Relaxed structures: Pm-3m HoTl(110) on P21 HfZrO4(001) [ferroelectric hafnia (100)]

4 cells of HoTl(110) on 3 of HfZrO4(001), with [001] along [110]; the film is strained by +1.5% and −4.3% in the plane and +2.5% along its normal. The learned potential PET-MAD placed the film on the substrate, for up to three pairs of terminations. DFT then relaxed up to 6 Å on each side of the interface, with the rest of the substrate held and the rest of the film rigid, and the same atoms of each slab alone.

The interface (24 Hf, 20 Ho, 96 O, 20 Tl and 24 Zr atoms), relaxed in r2SCAN+rVV10:
184
Lattice="5.0394 5.0603 0 -10.0787 5.0603 0 0 0 48" pbc="T T F"
O 0.007 1.216 7.102
O -5.032 6.276 7.102
O 0.007 6.276 7.102
O -7.593 3.902 7.292
O -2.554 3.902 7.292
O 2.485 3.902 7.292
Hf -3.832 2.496 8.032
Hf 1.207 2.496 8.032
Hf -3.832 7.556 8.032
Hf -6.269 5.092 8.214
Hf -1.23 5.092 8.214
Hf 3.809 5.092 8.214
O -2.33 1.572 8.898
O -7.369 6.633 8.898
O -2.33 6.633 8.898
O -4.938 3.769 9.139
O 0.101 3.769 9.139
O -4.938 8.83 9.139
O 0.096 1.246 9.686
O -4.943 6.306 9.686
O 0.096 6.306 9.686
O -7.303 4.206 10.027
O -2.263 4.206 10.027
O 2.776 4.206 10.027
Zr -1.208 2.51 10.642
Zr -6.247 7.57 10.642
Zr -1.208 7.57 10.642
Zr -8.889 5.065 10.934
Zr -3.85 5.065 10.934
Zr 1.189 5.065 10.934
O -2.867 1.769 11.524
O -7.906 6.83 11.524
O -2.867 6.83 11.524
O -5.218 3.786 11.957
O -0.178 3.786 11.957
O -5.218 8.846 11.957
O -0.197 1.26 12.261
O -5.236 6.321 12.261
O -0.196 6.321 12.261
O -7.907 4.335 12.74
O -2.868 4.335 12.74
O 2.172 4.335 12.74
Hf -3.877 2.516 13.262
Hf 1.163 2.516 13.262
Hf -3.877 7.576 13.262
Hf -6.209 5.046 13.597
Hf -1.169 5.046 13.597
Hf 3.87 5.046 13.597
O -2.178 1.805 14.119
O -7.218 6.865 14.119
O -2.179 6.865 14.119
O -4.838 3.782 14.645
O 0.201 3.782 14.645
O -4.838 8.843 14.645
O 0.192 1.254 14.814
O -4.847 6.314 14.814
O 0.192 6.314 14.814
O -7.185 4.362 15.357
O -2.145 4.362 15.357
O 2.894 4.362 15.357
Zr -1.181 2.51 15.888
Zr -6.22 7.57 15.888
Zr -1.181 7.57 15.888
Zr -8.904 5.04 16.218
Zr -3.864 5.04 16.218
Zr 1.175 5.04 16.218
O -2.9 1.832 16.748
O -7.939 6.892 16.748
O -2.9 6.892 16.748
O -5.237 3.784 17.291
O -0.197 3.784 17.291
O -5.237 8.844 17.291
O -0.206 1.252 17.461
O -5.246 6.313 17.461
O -0.206 6.313 17.461
O -7.906 4.335 17.986
O -2.866 4.335 17.986
O 2.173 4.335 17.986
Hf -3.876 2.516 18.509
Hf 1.164 2.516 18.509
Hf -3.876 7.576 18.509
Hf -6.208 5.046 18.844
Hf -1.168 5.046 18.844
Hf 3.871 5.046 18.844
O -2.177 1.805 19.366
O -7.217 6.865 19.366
O -2.177 6.865 19.366
O -4.837 3.782 19.891
O 0.202 3.782 19.891
O -4.837 8.843 19.891
O 0.193 1.254 20.061
O -4.846 6.314 20.061
O 0.193 6.314 20.061
O -7.183 4.362 20.604
O -2.144 4.362 20.604
O 2.895 4.362 20.604
Zr -1.18 2.51 21.134
Zr -6.219 7.57 21.134
Zr -1.18 7.57 21.134
Zr -8.902 5.04 21.465
Zr -3.863 5.04 21.465
Zr 1.176 5.04 21.465
O -2.899 1.832 21.995
O -7.938 6.892 21.995
O -2.899 6.892 21.995
O -5.235 3.797 22.48
O -0.188 3.788 22.502
O -5.226 8.848 22.488
O -0.191 1.249 22.774
O -5.241 6.317 22.784
O -0.195 6.324 22.768
O -7.887 4.291 23.24
O -2.836 4.308 23.18
O 2.198 4.284 23.232
Hf 1.159 2.534 23.774
Hf -3.854 2.551 23.779
Hf -3.863 7.583 23.776
Hf -1.185 5.049 24.1
Hf 3.843 5.049 24.099
Hf -6.242 5.051 24.1
O -2.242 1.692 24.651
O -2.303 6.731 24.733
O -7.33 6.771 24.709
O -4.928 3.798 25.006
O -4.888 8.854 25.042
O 0.162 3.784 25.074
O 0.152 6.317 25.437
O 0.126 1.254 25.511
O -4.933 6.334 25.497
O -2.313 4.111 25.692
O -7.233 4.212 25.922
O 2.838 4.277 25.915
Zr -1.227 2.561 26.438
Zr -6.262 7.655 26.435
Zr -1.118 7.605 26.51
Zr -3.768 5.087 26.631
Zr -8.848 5.043 26.684
Zr 1.164 5.088 26.742
O -2.752 1.668 27.392
O -2.261 6.197 27.425
O -4.706 3.565 27.52
O -7.635 6.559 27.453
O -0.342 4.009 27.601
O -4.929 8.681 27.603
Ho -3.772 2.524 29.17
Ho -1.283 5.218 29.177
Ho -7.578 6.428 29.581
Ho -5.018 8.878 29.697
Tl -0.568 1.835 29.804
Tl 1.946 4.46 29.848
Tl -4.452 5.716 29.811
Tl -1.911 8.401 29.831
Tl -2.727 4.039 32.215
Tl -0.196 6.598 32.224
Ho 0.388 3.443 32.395
Tl -9.022 5.348 32.404
Tl -6.528 7.854 32.421
Ho -5.844 4.673 32.474
Ho 2.932 5.973 32.452
Ho -3.315 7.175 32.453
Tl -0.773 2.102 35.091
Ho -3.923 2.734 35.091
Tl 1.746 4.632 35.091
Ho -1.403 5.264 35.091
Tl -4.553 5.897 35.091
Ho -7.702 6.529 35.091
Tl -2.033 8.427 35.091
Ho -5.183 9.059 35.091
Ho 0.488 3.363 37.822
Tl -2.659 3.997 37.824
Ho -5.811 4.628 37.822
Tl -8.958 5.262 37.824
Ho 3.008 5.893 37.822
Tl -0.139 6.527 37.824
Ho -3.291 7.158 37.822
Tl -6.438 7.792 37.824
Ho -3.919 2.715 40.551
Ho -1.399 5.245 40.551
Ho -7.698 6.51 40.551
Ho -5.179 9.04 40.551
Tl -0.764 2.078 40.717
Tl 1.756 4.608 40.717
Tl -4.544 5.874 40.717
Tl -2.024 8.404 40.717

The strained slab of Pm-3m HoTl(110) alone (20 Ho and 20 Tl atoms), relaxed in r2SCAN+rVV10:
40
Lattice="5.0394 5.0603 0 -10.0787 5.0603 0 0 0 25.6" pbc="T T F"
Tl -0.353 1.655 7.281
Tl 2.166 4.185 7.282
Tl -4.133 5.45 7.28
Tl -1.613 7.98 7.281
Ho -3.538 2.322 7.388
Ho -1.018 4.852 7.388
Ho -7.317 6.117 7.388
Ho -4.798 8.648 7.388
Ho 0.581 3.245 10.11
Tl -2.564 3.877 10.06
Ho -5.718 4.51 10.11
Tl -8.863 5.143 10.061
Ho 3.101 5.775 10.11
Tl -0.044 6.408 10.06
Ho -3.198 7.04 10.11
Tl -6.343 7.673 10.061
Tl -0.898 2.197 12.77
Ho -4.048 2.829 12.77
Tl 1.622 4.727 12.77
Ho -1.528 5.36 12.77
Tl -4.678 5.992 12.77
Ho -7.827 6.625 12.77
Tl -2.158 8.522 12.77
Ho -5.308 9.155 12.77
Ho 0.363 3.459 15.5
Tl -2.784 4.092 15.502
Ho -5.936 4.724 15.5
Tl -9.083 5.357 15.502
Ho 2.883 5.989 15.5
Tl -0.264 6.622 15.502
Ho -3.416 7.254 15.5
Tl -6.563 7.887 15.502
Ho -4.044 2.81 18.229
Ho -1.524 5.34 18.229
Ho -7.823 6.605 18.229
Ho -5.303 9.136 18.229
Tl -0.889 2.174 18.395
Tl 1.631 4.704 18.395
Tl -4.669 5.969 18.395
Tl -2.149 8.499 18.395

The interface (24 Hf, 20 Ho, 96 O, 20 Tl and 24 Zr atoms), relaxed in r2SCAN+rVV10:
184
Lattice="5.0394 5.0603 0 -10.0787 5.0603 0 0 0 48" pbc="T T F"
O -0.033 1.251 7.086
O -5.072 6.311 7.086
O -0.033 6.311 7.086
O -7.528 3.938 7.261
O -2.488 3.938 7.261
O 2.551 3.938 7.261
Zr -1.22 2.526 8.044
Zr -6.26 7.587 8.044
Zr -1.22 7.587 8.044
Zr -8.858 5.111 8.194
Zr -3.819 5.111 8.194
Zr 1.22 5.111 8.194
O -2.753 1.614 8.897
O -7.792 6.674 8.897
O -2.753 6.674 8.897
O -5.121 3.786 9.167
O -0.081 3.786 9.167
O -5.121 8.847 9.167
O -0.124 1.265 9.69
O -5.163 6.325 9.69
O -0.124 6.325 9.69
O -7.767 4.186 10.014
O -2.727 4.186 10.014
O 2.312 4.186 10.014
Hf -3.839 2.529 10.621
Hf 1.201 2.529 10.621
Hf -3.839 7.589 10.621
Hf -6.219 5.081 10.939
Hf -1.18 5.081 10.939
Hf 3.86 5.081 10.939
O -2.212 1.747 11.515
O -7.251 6.807 11.515
O -2.212 6.807 11.515
O -4.85 3.791 11.924
O 0.189 3.791 11.924
O -4.85 8.852 11.924
O 0.182 1.266 12.241
O -4.858 6.327 12.241
O 0.182 6.327 12.241
O -7.185 4.362 12.727
O -2.145 4.362 12.727
O 2.894 4.362 12.727
Zr -1.181 2.51 13.258
Zr -6.22 7.57 13.258
Zr -1.181 7.57 13.258
Zr -8.904 5.04 13.588
Zr -3.864 5.04 13.588
Zr 1.175 5.04 13.588
O -2.9 1.832 14.119
O -7.939 6.892 14.119
O -2.9 6.892 14.119
O -5.237 3.784 14.662
O -0.197 3.784 14.662
O -5.237 8.844 14.662
O -0.206 1.252 14.831
O -5.246 6.313 14.831
O -0.206 6.313 14.831
O -7.906 4.335 15.357
O -2.866 4.335 15.357
O 2.173 4.335 15.357
Hf -3.876 2.516 15.879
Hf 1.164 2.516 15.879
Hf -3.876 7.576 15.879
Hf -6.208 5.046 16.214
Hf -1.168 5.046 16.214
Hf 3.871 5.046 16.214
O -2.177 1.805 16.736
O -7.217 6.865 16.736
O -2.177 6.865 16.736
O -4.837 3.782 17.262
O 0.202 3.782 17.262
O -4.837 8.843 17.262
O 0.193 1.254 17.431
O -4.846 6.314 17.431
O 0.193 6.314 17.431
O -7.183 4.362 17.974
O -2.144 4.362 17.974
O 2.895 4.362 17.974
Zr -1.18 2.51 18.505
Zr -6.219 7.57 18.505
Zr -1.18 7.57 18.505
Zr -8.902 5.04 18.835
Zr -3.863 5.04 18.835
Zr 1.176 5.04 18.835
O -2.899 1.832 19.365
O -7.938 6.892 19.365
O -2.899 6.892 19.365
O -5.236 3.784 19.908
O -0.196 3.784 19.908
O -5.236 8.844 19.908
O -0.205 1.252 20.078
O -5.245 6.313 20.078
O -0.205 6.313 20.078
O -7.905 4.335 20.604
O -2.865 4.335 20.604
O 2.174 4.335 20.604
Hf -3.874 2.516 21.125
Hf 1.165 2.516 21.125
Hf -3.874 7.576 21.125
Hf -6.206 5.046 21.461
Hf -1.167 5.046 21.461
Hf 3.872 5.046 21.461
O -2.176 1.805 21.983
O -7.216 6.865 21.983
O -2.176 6.865 21.983
O -4.848 3.795 22.447
O 0.186 3.795 22.476
O -4.838 8.843 22.466
O 0.22 1.251 22.685
O -4.867 6.303 22.822
O 0.173 6.332 22.773
O -7.172 4.285 23.218
O -2.197 4.329 23.235
O 2.87 4.332 23.188
Zr -1.207 2.525 23.721
Zr -6.227 7.588 23.766
Zr -1.191 7.604 23.825
Zr -8.85 4.97 24.039
Zr 1.132 5.06 24.083
Zr -3.816 5.062 24.225
O -7.729 6.627 24.688
O -2.683 1.577 24.817
O -2.825 6.853 24.776
O -4.979 3.603 25.03
O -0.199 3.792 25.041
O -5.113 8.778 25.05
O -0.102 1.255 25.197
O 2.244 4.022 25.607
O -0.032 6.203 25.729
O -5.18 6.276 25.768
O -2.694 4.122 25.979
O -7.834 4.263 25.97
Hf 1.141 2.515 26.194
Hf 3.673 5.175 26.235
Hf -3.842 2.575 26.656
Hf -3.907 7.731 26.661
Hf -1.144 4.952 26.922
Hf -6.456 5.272 27.012
O -2.474 6.499 27.415
O -2.284 1.286 27.502
O 0.133 3.444 27.64
O -5.148 3.838 27.591
O -7.84 6.741 27.593
O -5.397 9.33 27.622
Ho 1.243 2.68 29.42
Ho 3.696 5.281 29.382
Ho -2.538 6.521 29.585
Ho -5.066 3.919 29.742
Tl -8.137 4.483 29.728
Tl 0.503 5.882 29.715
Tl -5.568 7.039 29.653
Tl -2.025 3.49 29.823
Tl -0.239 1.663 32.324
Tl 2.281 4.167 32.323
Ho -7.19 6.117 32.347
Ho -4.712 8.651 32.316
Ho -3.384 2.252 32.436
Tl -4.03 5.498 32.382
Tl -1.573 8.012 32.402
Ho -0.854 4.828 32.467
Ho 0.915 3.026 35.07
Tl -2.234 3.658 35.07
Ho -5.384 4.291 35.07
Tl -8.534 4.923 35.07
Ho 3.435 5.556 35.07
Tl 0.285 6.189 35.07
Ho -2.864 6.821 35.07
Tl -6.014 7.454 35.07
Tl -0.341 1.758 37.803
Ho -3.493 2.39 37.801
Tl 2.179 4.288 37.803
Ho -0.973 4.92 37.801
Tl -4.12 5.553 37.803
Ho -7.272 6.185 37.801
Tl -1.6 8.084 37.803
Ho -4.752 8.715 37.801
Ho 0.919 3.006 40.53
Ho -5.38 4.271 40.53
Ho 3.439 5.537 40.53
Ho -2.86 6.802 40.53
Tl -2.225 3.635 40.696
Tl -8.524 4.9 40.696
Tl 0.295 6.165 40.696
Tl -6.005 7.43 40.696
